Relaxed point defects in NaScCu2Si2Se6 (C2)

Each is one defect in a periodic cell, named by the atoms that it adds and removes. Nearby atoms may have rearranged, and its site needn't be the most stable one. Unless it was free, the lattice is the bulk crystal's, which may come from another functional.

Si in place of one Na atom (Cu8Na3Sc4Se24Si9, charge -1), relaxed in r2SCAN+rVV10:
48
Lattice="5.5528 -5.6627 -7.7193 5.5528 5.6627 -7.7193 7.5557 -5.6627 7.5583" pbc="T T T"
Si 11.134 -0.121 -14.244
Se 11.149 -3.686 -9.571
Se 10.939 -0.338 -9.591
Se 7.885 1.883 -9.65
Se 7.492 -1.867 -9.384
Cu 8.835 -3.799 -9.064
Cu 15.28 -3.741 -8.916
Si 8.796 -0.071 -8.903
Sc 12.13 -1.87 -7.677
Sc 5.404 -1.905 -7.495
Si 12.16 -5.698 -6.718
Si 8.79 -0.018 -6.617
Cu 9.059 -3.797 -6.432
Cu 15.697 -3.807 -6.262
Cu 5.585 1.822 -6.338
Se 6.656 -3.797 -5.972
Se 13.234 -3.802 -6.017
Se 9.788 1.94 -6.036
Se 6.886 3.789 -5.987
Se 10.017 -5.877 -5.945
Se 10.077 -1.762 -5.885
Se 16.593 -5.93 -5.817
Se 6.688 -0.182 -5.746
Si 4.659 -3.702 -4.391
Na 11.148 -3.791 -3.98
Na 7.813 2.033 -3.832
Se 8.74 -3.719 -2.289
Cu 6.289 -3.838 -2.009
Se 5.287 -1.703 -2.042
Se 11.946 -5.783 -1.854
Se 11.886 -1.826 -1.929
Se 2.094 -0.131 -1.882
Se 8.755 -0.117 -1.926
Se 12.037 -9.387 -1.797
Se 8.603 -7.398 -1.74
Cu 13.157 -3.774 -1.426
Si 6.579 0.012 -1.274
Si 9.752 -5.473 -1.248
Sc 9.758 -2.148 -0.248
Sc 3.327 -1.913 -0.176
Cu 6.454 -3.83 0.871
Si 9.754 -5.397 1.029
Se 7.749 -1.922 1.531
Se 7.607 -5.703 1.774
Se 10.853 -3.553 1.775
Se 10.996 -7.327 1.862
Na 8.539 -3.614 3.757
Si 7.514 -5.676 6.476

Si in place of one Cu atom (Cu7Na4Sc4Se24Si9, charge +1), loosely relaxed in r2SCAN+rVV10:
48
Lattice="5.5528 -5.6627 -7.7193 5.5528 5.6627 -7.7193 7.5557 -5.6627 7.5583" pbc="T T T"
Si 11.064 -0.013 -14.305
Se 11.116 -3.688 -9.559
Se 10.989 -0.144 -9.601
Se 7.886 1.964 -9.609
Se 7.591 -1.792 -9.527
Cu 8.789 -3.792 -9.076
Cu 15.368 -3.775 -9.113
Si 8.827 0.013 -8.903
Sc 12.105 -1.86 -7.733
Si 5.572 1.836 -6.955
Si 12.101 -5.667 -6.625
Si 8.83 0.014 -6.619
Cu 8.857 -3.814 -6.452
Cu 15.385 -3.817 -6.483
Se 16.498 -5.846 -5.954
Se 10.024 -1.8 -5.959
Se 9.947 -5.844 -5.882
Se 6.548 -3.763 -5.896
Se 13.078 -3.732 -5.929
Se 9.814 1.941 -5.934
Se 6.745 3.794 -5.935
Se 6.648 -0.126 -5.816
Na 10.909 -3.719 -3.962
Na 4.444 -3.719 -3.873
Na 7.726 1.987 -3.844
Se 11.961 -5.911 -2.081
Se 12.115 -9.426 -1.997
Se 8.699 -0.131 -1.959
Se 8.844 -3.723 -1.901
Se 5.341 -1.756 -1.884
Se 11.833 -1.802 -1.946
Se 2.151 -0.173 -1.885
Se 8.578 -7.463 -1.828
Cu 13.079 -3.84 -1.622
Cu 6.518 -3.757 -1.38
Si 9.844 -5.666 -1.261
Si 6.556 0.036 -1.188
Sc 13.092 -7.643 -0.207
Sc 3.354 -1.869 -0.074
Sc 9.79 -1.837 -0.136
Si 9.866 -5.695 1.023
Cu 6.573 -3.827 1.245
Se 11.09 -7.503 1.635
Se 10.906 -3.745 1.745
Se 7.783 -1.827 1.689
Se 7.739 -5.814 1.834
Na 8.686 -3.687 3.745
Si 7.557 -5.697 6.407

Si in place of one Cu atom (Cu7Na4Sc4Se24Si9, charge +3), relaxed in r2SCAN+rVV10:
48
Lattice="5.5528 -5.6627 -7.7193 5.5528 5.6627 -7.7193 7.5557 -5.6627 7.5583" pbc="T T T"
Si 11.022 -0.01 -14.33
Se 11.134 -3.675 -9.556
Se 11 -0.146 -9.613
Se 7.583 -1.804 -9.516
Se 7.857 1.951 -9.518
Cu 8.814 -3.789 -9.099
Cu 15.33 -3.761 -9.099
Si 8.839 -0.021 -8.914
Sc 12.089 -1.864 -7.702
Si 5.576 1.84 -6.929
Si 12.104 -5.676 -6.609
Si 8.875 0.077 -6.638
Cu 15.351 -3.856 -6.47
Cu 8.895 -3.791 -6.482
Se 6.685 3.704 -6.035
Se 16.484 -5.871 -5.943
Se 9.938 -5.834 -5.856
Se 6.582 -3.82 -5.884
Se 13.06 -3.734 -5.898
Se 9.987 -1.756 -5.922
Se 6.62 -0.01 -5.92
Se 9.853 1.982 -5.937
Na 10.833 -3.704 -3.965
Na 4.447 -3.749 -3.866
Na 7.758 2.009 -3.849
Se 12.078 -9.436 -2.011
Se 11.964 -5.86 -1.98
Se 8.695 -0.119 -1.981
Se 8.814 -3.707 -1.88
Se 5.346 -1.751 -1.914
Se 11.858 -1.825 -1.92
Se 2.165 -0.167 -1.903
Se 8.561 -7.444 -1.83
Cu 13.085 -3.823 -1.627
Cu 6.491 -3.757 -1.364
Si 9.804 -5.643 -1.257
Si 6.55 0.04 -1.182
Sc 13.101 -7.734 -0.198
Sc 9.731 -1.792 -0.152
Sc 3.426 -1.819 -0.082
Si 9.89 -5.762 1.027
Cu 6.6 -3.849 1.25
Se 11.101 -7.564 1.629
Se 11.01 -3.783 1.639
Se 7.793 -1.84 1.706
Se 7.777 -5.806 1.87
Na 8.682 -3.683 3.757
Si 7.578 -5.684 6.38

Si in place of one Cu atom (Cu7Na4Sc4Se24Si9, charge -1), loosely relaxed in r2SCAN+rVV10:
48
Lattice="5.5528 -5.6627 -7.7193 5.5528 5.6627 -7.7193 7.5557 -5.6627 7.5583" pbc="T T T"
Se 11.105 -3.738 -9.608
Se 7.609 -1.785 -9.569
Se 10.941 -0.128 -9.606
Se 7.78 1.946 -9.555
Cu 15.333 -3.753 -9.216
Cu 8.78 -3.797 -9.083
Si 8.777 0.036 -8.876
Sc 12.118 -1.888 -7.844
Si 12.118 -5.648 -6.653
Si 5.618 -5.555 -6.588
Cu 15.438 -3.853 -6.577
Si 8.837 -0.047 -6.576
Cu 8.817 -3.809 -6.433
Si 5.654 1.567 -6.389
Se 16.577 -5.834 -5.97
Se 13.136 -3.718 -6.016
Se 6.512 -3.567 -5.98
Se 10.113 -1.845 -6.047
Se 9.982 -5.796 -5.902
Se 9.773 1.931 -5.937
Se 6.923 4.089 -5.925
Se 6.824 -0.489 -5.545
Na 7.576 2.02 -3.965
Na 4.383 -3.695 -3.887
Na 11.051 -3.54 -3.933
Se 11.877 -5.924 -2.399
Se 12.091 -9.385 -1.972
Se 8.849 -3.69 -1.96
Se 8.55 -7.439 -1.94
Se 5.317 -1.787 -1.854
Se 8.725 -0.155 -1.94
Se 2.122 -0.15 -1.942
Se 11.973 -1.942 -1.74
Si 9.863 -5.654 -1.391
Cu 6.538 -3.773 -1.421
Si 6.571 0.001 -1.216
Cu 13.046 -4.28 -1.062
Sc 13.121 -7.239 -0.203
Sc 9.865 -1.89 -0.084
Sc 3.258 -1.811 -0.044
Si 9.839 -5.672 0.917
Cu 6.535 -3.786 1.207
Se 11.048 -7.475 1.566
Se 7.68 -5.826 1.659
Se 7.785 -1.813 1.679
Se 10.737 -3.785 1.803
Na 8.563 -3.75 3.735
Si 7.537 -5.659 6.428

Si in place of one Cu atom (Cu7Na4Sc4Se24Si9, charge -3), relaxed in r2SCAN+rVV10:
48
Lattice="5.5528 -5.6627 -7.7193 5.5528 5.6627 -7.7193 7.5557 -5.6627 7.5583" pbc="T T T"
Se 7.872 2.023 -9.676
Se 11.103 -3.754 -9.594
Se 10.923 -0.13 -9.568
Se 7.583 -1.757 -9.529
Cu 8.769 -3.781 -9.113
Cu 15.31 -3.777 -9.121
Si 8.727 0.089 -8.874
Sc 12.092 -1.886 -7.816
Si 5.416 1.059 -6.765
Si 6.153 -5.701 -6.561
Si 12.051 -5.641 -6.59
Si 8.863 0.098 -6.563
Cu 15.46 -4.039 -6.484
Cu 8.92 -3.556 -6.472
Se 6.605 -3.442 -6.135
Se 6.344 3.107 -6.091
Se 16.892 -5.848 -5.997
Se 13.15 -3.729 -6.003
Se 10.215 -1.645 -5.957
Se 9.842 2.074 -5.979
Se 9.853 -5.653 -5.915
Se 6.886 -0.342 -5.493
Na 4.608 -3.687 -3.938
Na 10.973 -3.524 -3.938
Na 7.761 2.003 -3.888
Se 11.796 -5.943 -2.531
Se 2.127 -0.128 -2.066
Se 12.066 -9.397 -1.859
Se 8.543 -7.437 -1.888
Se 8.848 -3.66 -1.863
Se 8.681 -0.171 -1.876
Se 11.96 -1.905 -1.788
Se 5.211 -1.813 -1.696
Si 9.873 -5.643 -1.377
Cu 13.154 -4.2 -1.444
Cu 6.528 -3.761 -1.386
Si 6.509 -0.038 -1.159
Sc 13.031 -7.086 -0.217
Sc 9.941 -1.777 0.054
Sc 2.861 -1.688 0.158
Si 9.933 -5.69 0.937
Cu 6.596 -3.74 1.217
Se 11.006 -7.572 1.579
Se 7.719 -5.801 1.596
Se 10.66 -3.723 1.807
Se 7.797 -1.752 1.758
Na 8.453 -3.75 3.755
Si 7.599 -5.672 6.492

Si in place of one Cu atom (Cu7Na4Sc4Se24Si9, charge +2, atomic moments summing to 0.7 μB), relaxed in r2SCAN+rVV10:
48
Lattice="5.5528 -5.6627 -7.7193 5.5528 5.6627 -7.7193 7.5557 -5.6627 7.5583" pbc="T T T"
Si 11.035 -0.018 -14.331
Se 10.994 -0.146 -9.597
Se 7.875 1.96 -9.585
Se 11.127 -3.677 -9.545
Se 7.588 -1.799 -9.52
Cu 8.801 -3.797 -9.094
Cu 15.357 -3.764 -9.098
Si 8.831 0 -8.912
Sc 12.099 -1.859 -7.703
Si 5.563 1.842 -6.922
Si 12.099 -5.674 -6.614
Si 8.856 0.053 -6.634
Cu 8.884 -3.792 -6.479
Cu 15.357 -3.836 -6.468
Se 6.703 3.729 -5.992
Se 16.489 -5.859 -5.949
Se 9.934 -5.839 -5.883
Se 6.568 -3.805 -5.906
Se 13.059 -3.737 -5.901
Se 10.002 -1.767 -5.927
Se 6.626 -0.037 -5.877
Se 9.837 1.967 -5.944
Na 10.843 -3.722 -3.965
Na 4.464 -3.745 -3.87
Na 7.757 2.011 -3.84
Se 12.099 -9.432 -2.016
Se 11.962 -5.885 -2.032
Se 8.701 -0.118 -1.966
Se 8.825 -3.719 -1.877
Se 11.841 -1.82 -1.944
Se 5.346 -1.744 -1.911
Se 2.154 -0.173 -1.903
Se 8.569 -7.454 -1.817
Cu 13.087 -3.831 -1.61
Cu 6.494 -3.75 -1.367
Si 9.825 -5.658 -1.246
Si 6.558 0.042 -1.182
Sc 13.089 -7.69 -0.214
Sc 3.391 -1.85 -0.096
Sc 9.762 -1.809 -0.149
Si 9.883 -5.734 1.032
Cu 6.594 -3.851 1.25
Se 11.1 -7.541 1.634
Se 10.978 -3.764 1.7
Se 7.788 -1.838 1.692
Se 7.769 -5.815 1.873
Na 8.691 -3.68 3.75
Si 7.562 -5.695 6.381

Si in place of one Cu atom (Cu7Na4Sc4Se24Si9, charge -2, atomic moments summing to 0.6 μB), loosely relaxed in r2SCAN+rVV10:
48
Lattice="5.5528 -5.6627 -7.7193 5.5528 5.6627 -7.7193 7.5557 -5.6627 7.5583" pbc="T T T"
Se 11.101 -3.754 -9.573
Se 10.934 -0.13 -9.581
Se 7.818 1.999 -9.615
Se 7.606 -1.759 -9.54
Cu 8.769 -3.796 -9.099
Cu 15.318 -3.793 -9.127
Si 8.759 0.078 -8.875
Sc 12.071 -1.886 -7.804
Si 5.414 1.168 -6.803
Si 12.076 -5.643 -6.584
Si 8.862 0.112 -6.565
Si 6.143 -5.669 -6.54
Cu 15.466 -4.034 -6.501
Cu 8.913 -3.58 -6.46
Se 6.596 -3.417 -6.113
Se 6.387 3.178 -6.104
Se 16.887 -5.848 -6.001
Se 13.152 -3.72 -5.993
Se 9.839 2.076 -5.967
Se 9.881 -5.66 -5.895
Se 10.173 -1.642 -5.935
Se 6.825 -0.31 -5.534
Na 4.582 -3.674 -3.917
Na 10.955 -3.526 -3.938
Na 7.747 2.021 -3.887
Se 11.782 -5.974 -2.535
Se 2.132 -0.138 -2.07
Se 12.079 -9.411 -1.868
Se 8.526 -7.457 -1.87
Se 8.85 -3.66 -1.857
Se 8.677 -0.182 -1.888
Se 11.949 -1.893 -1.791
Se 5.212 -1.82 -1.678
Cu 13.062 -4.18 -1.501
Si 9.85 -5.656 -1.389
Cu 6.534 -3.765 -1.377
Si 6.512 -0.042 -1.152
Sc 13.042 -7.151 -0.258
Sc 9.949 -1.766 0.032
Sc 2.906 -1.664 0.141
Si 9.877 -5.732 0.922
Cu 6.595 -3.727 1.228
Se 11.026 -7.562 1.561
Se 7.702 -5.791 1.633
Se 10.792 -3.821 1.783
Se 7.826 -1.759 1.765
Na 8.495 -3.749 3.764
Si 7.617 -5.674 6.502

Si in place of one Se atom (Cu8Na4Sc4Se23Si9, charge +2), loosely relaxed in r2SCAN+rVV10:
48
Lattice="5.5528 -5.6627 -7.7193 5.5528 5.6627 -7.7193 7.5557 -5.6627 7.5583" pbc="T T T"
Si 11.158 0.05 -14.286
Se 7.753 1.595 -9.78
Se 10.981 -0.346 -9.729
Se 11.079 -3.895 -9.305
Se 7.667 -2.15 -9.175
Cu 15.339 -3.961 -9.085
Cu 8.613 -4.411 -9.036
Si 8.88 -0.192 -8.895
Sc 12.182 -1.752 -7.669
Si 10.011 -4.741 -7.244
Cu 8.414 -3.138 -6.944
Si 12.25 -5.51 -6.699
Si 8.83 0.09 -6.628
Cu 15.517 -3.686 -6.474
Cu 5.598 2.072 -6.344
Se 9.814 2.072 -6.086
Se 16.537 -5.781 -6.019
Se 13.202 -3.61 -5.919
Se 10.054 -1.746 -5.9
Se 6.659 -0.021 -5.933
Se 6.961 3.986 -5.94
Se 6.45 -3.668 -5.732
Na 7.841 2.027 -3.923
Na 4.416 -3.75 -3.799
Na 11.053 -3.597 -3.832
Se 1.898 -0.502 -2.298
Se 8.808 -0.313 -2.161
Se 11.95 -5.936 -2.01
Se 12.081 -9.457 -1.914
Se 8.834 -3.803 -1.841
Se 8.622 -7.576 -1.717
Se 5.365 -1.924 -1.677
Se 11.858 -1.986 -1.633
Cu 6.523 -3.992 -1.372
Cu 13.118 -3.976 -1.325
Si 9.852 -5.722 -1.16
Si 6.78 -0.177 -1.23
Sc 2.974 -2.132 -0.391
Sc 12.98 -7.58 -0.025
Sc 9.739 -1.909 0.037
Si 9.856 -5.604 1.128
Cu 6.611 -3.661 1.199
Se 7.661 -5.69 1.812
Se 10.813 -3.658 1.827
Se 11.082 -7.363 1.872
Se 7.682 -1.672 1.912
Na 8.609 -3.633 3.792
Si 7.514 -5.749 6.421

Si in place of one Se atom (Cu8Na4Sc4Se23Si9, charge -2), loosely relaxed in r2SCAN+rVV10:
48
Lattice="5.5528 -5.6627 -7.7193 5.5528 5.6627 -7.7193 7.5557 -5.6627 7.5583" pbc="T T T"
Si 11.116 -0.178 -14.337
Se 7.818 1.899 -9.767
Se 11.18 -3.704 -9.653
Se 10.977 -0.135 -9.557
Se 7.572 -1.786 -9.508
Cu 8.859 -3.74 -9.121
Cu 15.32 -3.731 -9.14
Si 8.774 0.04 -8.906
Sc 12.14 -1.915 -7.804
Sc 5.567 -1.828 -7.597
Si 12.06 -5.767 -6.744
Si 8.805 -0.05 -6.609
Cu 8.823 -3.896 -6.476
Cu 15.32 -3.774 -6.515
Si 6.641 3.54 -6.308
Cu 5.51 1.569 -6.187
Se 10.053 -1.898 -6.089
Se 9.927 -5.94 -5.961
Se 16.456 -5.786 -6.039
Se 6.52 -3.829 -5.954
Se 13.017 -3.825 -6.007
Se 9.842 1.879 -6.022
Se 6.77 -0.366 -5.626
Na 7.737 2.146 -4.004
Na 4.488 -3.817 -3.929
Na 10.969 -3.845 -3.92
Se 11.854 -1.614 -2.204
Se 5.319 -1.762 -2.016
Se 12.087 -9.199 -1.911
Se 8.659 -7.355 -1.866
Se 8.869 -3.69 -1.853
Se 8.758 -0.129 -1.949
Se 2.121 -0.049 -1.949
Se 12.092 -5.457 -1.575
Cu 6.518 -3.722 -1.425
Si 6.576 -0.017 -1.304
Si 9.878 -5.579 -1.087
Cu 13.338 -2.975 -0.815
Sc 3.165 -1.952 -0.167
Sc 10.091 -1.903 -0.122
Si 9.761 -5.679 1.189
Cu 6.586 -3.941 1.179
Se 7.792 -1.918 1.496
Se 11.025 -7.502 1.712
Se 7.619 -5.952 1.888
Se 10.749 -3.778 1.907
Na 8.527 -3.603 3.738
Si 7.516 -5.546 6.397

Si in place of one Se atom (Cu8Na4Sc4Se23Si9, charge -4), loosely relaxed in r2SCAN+rVV10:
48
Lattice="5.5528 -5.6627 -7.7193 5.5528 5.6627 -7.7193 7.5557 -5.6627 7.5583" pbc="T T T"
Si 11.14 -0.2 -14.287
Se 7.944 1.944 -9.822
Se 11.086 -3.795 -9.631
Se 10.891 -0.204 -9.595
Se 7.593 -1.876 -9.54
Cu 15.278 -3.683 -9.171
Cu 8.812 -3.831 -9.09
Si 8.705 0.006 -8.919
Cu 6.056 2.762 -8.383
Sc 12.126 -1.945 -7.854
Sc 5.676 -1.718 -7.542
Si 12.017 -5.732 -6.668
Cu 15.323 -3.82 -6.56
Si 8.778 -0.059 -6.594
Cu 8.831 -3.852 -6.408
Cu 5.592 1.44 -6.379
Si 6.676 3.533 -6.225
Se 10.08 -1.869 -6.071
Se 9.857 1.87 -6.054
Se 16.452 -5.827 -6.031
Se 13.01 -3.792 -5.981
Se 9.882 -5.915 -5.916
Se 6.536 -3.85 -5.888
Se 6.854 -0.407 -5.421
Na 4.474 -3.796 -4.006
Na 7.67 2.043 -3.99
Na 11.017 -3.825 -3.797
Se 8.401 -7.468 -1.962
Se 5.267 -1.776 -1.976
Se 11.815 -1.629 -2.041
Se 12.06 -9.159 -1.91
Se 2.041 -0.092 -1.947
Se 8.705 -0.106 -1.882
Se 8.732 -3.639 -1.8
Si 10.037 -5.692 -1.712
Cu 6.408 -3.788 -1.457
Si 6.525 -0.049 -1.242
Se 12.631 -5.215 -1.118
Sc 3.142 -1.919 -0.117
Sc 9.85 -1.921 -0.117
Si 9.866 -5.683 0.641
Cu 6.613 -3.852 1.123
Se 10.994 -7.499 1.532
Se 7.74 -5.881 1.563
Se 10.728 -3.818 1.664
Se 7.747 -1.833 1.701
Na 8.608 -3.813 3.664
Si 7.455 -5.509 6.455

Si in place of one Se atom (Cu8Na4Sc4Se23Si9, charge +1, atomic moments summing to 0.6 μB), loosely relaxed in r2SCAN+rVV10:
48
Lattice="5.5528 -5.6627 -7.7193 5.5528 5.6627 -7.7193 7.5557 -5.6627 7.5583" pbc="T T T"
Si 11.168 0.05 -14.324
Se 10.971 -0.355 -9.67
Se 7.793 1.696 -9.717
Se 11.041 -3.94 -9.231
Cu 15.347 -3.943 -9.085
Se 7.695 -2.095 -9.115
Cu 8.63 -4.359 -9.049
Si 8.871 -0.117 -8.842
Sc 5.464 -1.897 -7.558
Sc 12.107 -1.816 -7.608
Si 9.897 -5.052 -7.202
Cu 8.561 -3.163 -6.875
Si 12.19 -5.594 -6.712
Si 8.85 0.166 -6.575
Cu 15.472 -3.7 -6.465
Cu 5.573 2.047 -6.368
Se 16.542 -5.783 -6.066
Se 6.932 3.972 -5.975
Se 13.154 -3.688 -5.918
Se 6.675 -0.001 -5.884
Se 6.475 -3.68 -5.764
Se 10.046 -1.62 -5.807
Na 10.968 -3.646 -3.915
Na 7.786 2.047 -3.904
Na 4.403 -3.84 -3.834
Se 1.905 -0.441 -2.33
Se 8.814 -0.288 -2.169
Se 11.956 -5.932 -1.99
Se 12.091 -9.421 -1.905
Se 8.842 -3.825 -1.854
Se 5.412 -1.948 -1.842
Se 8.587 -7.583 -1.675
Se 11.844 -1.949 -1.728
Cu 6.532 -3.998 -1.396
Cu 13.102 -3.933 -1.4
Si 9.848 -5.739 -1.153
Si 6.773 -0.212 -1.245
Sc 3.13 -1.931 -0.358
Sc 9.757 -1.911 -0.016
Si 9.842 -5.626 1.132
Cu 6.607 -3.711 1.216
Se 4.276 -3.499 1.655
Se 7.662 -5.731 1.831
Se 10.807 -3.67 1.795
Se 11.079 -7.384 1.866
Se 7.731 -1.726 1.864
Na 8.633 -3.579 3.816
Si 7.52 -5.732 6.38

Si in place of one Se atom (Cu8Na4Sc4Se23Si9, charge -1, atomic moments summing to 0.5 μB), relaxed in r2SCAN+rVV10:
48
Lattice="5.5528 -5.6627 -7.7193 5.5528 5.6627 -7.7193 7.5557 -5.6627 7.5583" pbc="T T T"
Si 11.107 -0.161 -14.291
Se 7.85 1.902 -9.752
Se 11.178 -3.668 -9.651
Se 7.572 -1.792 -9.465
Se 10.983 -0.114 -9.527
Cu 8.858 -3.751 -9.116
Cu 15.346 -3.735 -9.125
Si 8.781 0.031 -8.875
Sc 12.139 -1.891 -7.773
Sc 5.572 -1.865 -7.548
Si 12.06 -5.733 -6.755
Si 8.797 -0.034 -6.579
Si 6.589 3.475 -6.604
Cu 8.837 -3.846 -6.469
Cu 15.338 -3.76 -6.497
Cu 5.464 1.515 -6.306
Se 9.923 -5.903 -5.985
Se 16.457 -5.791 -6.028
Se 13.029 -3.808 -6
Se 10.06 -1.864 -6.038
Se 9.804 1.921 -5.997
Se 6.544 -3.857 -5.884
Se 6.758 -0.351 -5.595
Na 7.694 2.152 -4.015
Na 4.476 -3.836 -3.91
Na 10.994 -3.832 -3.911
Se 5.365 -1.729 -2.08
Se 11.854 -1.634 -2.129
Se 2.137 -0.067 -1.954
Se 8.763 -0.112 -1.975
Se 12.117 -9.239 -1.868
Se 8.878 -3.699 -1.867
Se 8.667 -7.367 -1.844
Se 12.103 -5.513 -1.564
Cu 6.52 -3.695 -1.419
Si 6.588 0.021 -1.318
Si 9.87 -5.583 -1.071
Cu 13.261 -3.27 -1.018
Sc 3.31 -1.929 -0.227
Sc 9.984 -1.875 -0.129
Si 9.759 -5.665 1.207
Cu 6.552 -3.914 1.196
Se 7.762 -1.892 1.509
Se 11.025 -7.485 1.751
Se 7.613 -5.915 1.908
Se 10.736 -3.745 1.891
Na 8.537 -3.587 3.752
Si 7.554 -5.573 6.427

Se in place of one Na atom (Cu8Na3Sc4Se25Si8, charge +1), relaxed in r2SCAN+rVV10:
48
Lattice="5.5528 -5.6627 -7.7193 5.5528 5.6627 -7.7193 7.5557 -5.6627 7.5583" pbc="T T T"
Si 11.023 0.011 -14.067
Se 11.022 -0.26 -9.868
Se 7.891 1.999 -9.762
Se 11.131 -3.824 -9.711
Se 7.63 -1.787 -9.728
Si 8.89 0.051 -9.157
Cu 8.834 -3.717 -9.075
Cu 15.298 -3.786 -9.012
Sc 12.07 -1.903 -7.945
Si 8.835 0.04 -6.872
Si 12.01 -5.692 -6.603
Cu 8.916 -3.801 -6.473
Cu 15.254 -4.015 -6.384
Cu 5.535 2.058 -6.45
Se 6.658 -0.02 -6.193
Se 10.019 -1.762 -6.141
Se 12.964 -3.719 -6.001
Se 9.832 1.907 -6.049
Se 9.859 -5.869 -5.883
Se 6.539 -3.632 -5.885
Se 16.477 -5.894 -5.73
Se 6.786 3.929 -5.727
Se 5.033 -2.392 -4.183
Na 10.949 -3.474 -3.913
Na 7.805 1.758 -3.939
Se 11.977 -5.818 -2.165
Se 12.058 -9.466 -1.891
Se 8.617 -7.473 -1.936
Se 8.893 -3.702 -1.848
Se 8.732 -0.206 -1.839
Se 2.119 -0.102 -1.716
Se 5.344 -1.945 -1.634
Se 11.942 -1.891 -1.634
Cu 6.584 -3.969 -1.498
Cu 13.232 -3.901 -1.436
Si 9.875 -5.681 -1.299
Si 6.564 -0.031 -1.166
Sc 13.185 -7.475 -0.409
Sc 3.074 -1.973 0.011
Sc 9.826 -1.904 0.087
Si 9.833 -5.668 0.998
Cu 6.609 -3.816 1.153
Se 10.997 -7.665 1.367
Se 7.673 -5.878 1.679
Se 10.816 -3.821 1.846
Se 7.722 -1.812 1.78
Na 8.543 -3.865 3.742
Si 7.533 -5.663 6.629

Se in place of one Na atom (Cu8Na3Sc4Se25Si8, charge -1), loosely relaxed in r2SCAN+rVV10:
48
Lattice="5.5528 -5.6627 -7.7193 5.5528 5.6627 -7.7193 7.5557 -5.6627 7.5583" pbc="T T T"
Si 11.13 -0.04 -14.185
Se 11.038 -0.135 -9.782
Se 11.17 -3.748 -9.659
Se 7.639 -1.73 -9.73
Se 7.817 1.998 -9.347
Cu 8.859 -3.652 -9.048
Si 8.924 0.005 -9.015
Cu 15.438 -3.541 -8.615
Sc 12.153 -1.88 -7.948
Sc 5.704 -1.962 -7.832
Si 8.864 -0.048 -6.73
Si 12.087 -5.67 -6.604
Cu 8.747 -3.911 -6.464
Cu 5.613 1.847 -6.409
Se 10.045 -1.91 -6.191
Cu 15.364 -4.103 -5.993
Se 13.014 -3.699 -6.031
Se 6.723 -0.204 -5.954
Se 9.893 1.852 -5.998
Se 6.876 3.802 -5.969
Se 16.605 -6.099 -5.844
Se 9.979 -5.851 -5.752
Se 6.481 -3.722 -5.823
Na 11.015 -3.529 -3.988
Se 2.876 -2.824 -3.903
Na 7.82 1.841 -3.927
Se 12.014 -5.833 -2.119
Se 12.148 -9.43 -1.979
Se 8.633 -7.433 -2.037
Se 8.886 -3.628 -2.02
Se 5.408 -1.758 -1.914
Se 11.93 -1.767 -1.897
Se 2.227 -0.063 -1.713
Se 8.813 0.022 -1.738
Cu 6.558 -3.769 -1.545
Cu 13.017 -3.815 -1.477
Si 9.844 -5.607 -1.433
Si 6.597 -0.004 -1.157
Sc 9.883 -1.876 -0.072
Sc 3.447 -1.802 0.024
Si 9.833 -5.706 0.835
Cu 6.642 -3.791 1.106
Se 10.997 -7.648 1.151
Se 7.715 -5.854 1.65
Se 10.852 -3.852 1.655
Se 7.81 -1.816 1.714
Na 8.722 -3.872 3.692
Si 7.603 -5.641 6.53

Se in place of one Sc atom (Cu8Na4Sc3Se25Si8, charge -1, atomic moments summing to 1.5 μB), relaxed in r2SCAN+rVV10:
48
Lattice="5.5528 -5.6627 -7.7193 5.5528 5.6627 -7.7193 7.5557 -5.6627 7.5583" pbc="T T T"
Se 11.224 -3.698 -9.659
Se 7.838 1.708 -9.57
Se 10.919 -0.219 -9.437
Cu 15.457 -3.742 -9.177
Cu 8.96 -4.155 -9.103
Se 7.659 -2.147 -8.857
Si 8.761 -0.178 -8.642
Sc 12.053 -1.87 -7.635
Si 12.109 -5.621 -6.794
Si 5.621 -5.512 -6.763
Cu 8.719 -3.295 -6.768
Cu 15.477 -3.744 -6.579
Si 8.797 0.126 -6.377
Cu 5.637 1.832 -6.366
Se 9.871 -5.538 -6.313
Se 6.788 3.901 -6.257
Se 16.585 -5.843 -6.111
Se 13.139 -3.756 -5.966
Se 6.622 -3.834 -5.665
Se 10.135 -1.622 -5.723
Se 6.763 -0.005 -5.458
Na 10.761 -3.819 -3.998
Na 7.746 2.298 -3.999
Na 4.457 -4.025 -3.8
Se 11.922 -5.829 -2.161
Se 2.134 -0.323 -2.196
Se 5.402 -1.796 -2
Se 8.816 -0.134 -2.047
Se 11.914 -1.944 -1.895
Se 8.534 -7.438 -1.776
Se 8.79 -3.783 -1.805
Cu 13.091 -3.931 -1.462
Si 6.656 0.011 -1.353
Cu 6.455 -3.806 -1.301
Si 9.901 -5.701 -1.191
Sc 3.308 -1.868 -0.255
Se 11.713 -8.419 -0.221
Sc 9.844 -1.893 -0.157
Si 9.869 -5.656 1.115
Cu 6.622 -3.786 1.312
Se 10.858 -3.685 1.684
Se 4.313 -3.528 1.686
Se 7.776 -1.746 1.65
Se 7.72 -5.795 1.839
Se 11.047 -7.382 2.043
Na 9.011 -3.217 3.866
Se 6.483 -4.044 5.038
Si 7.563 -5.685 6.178
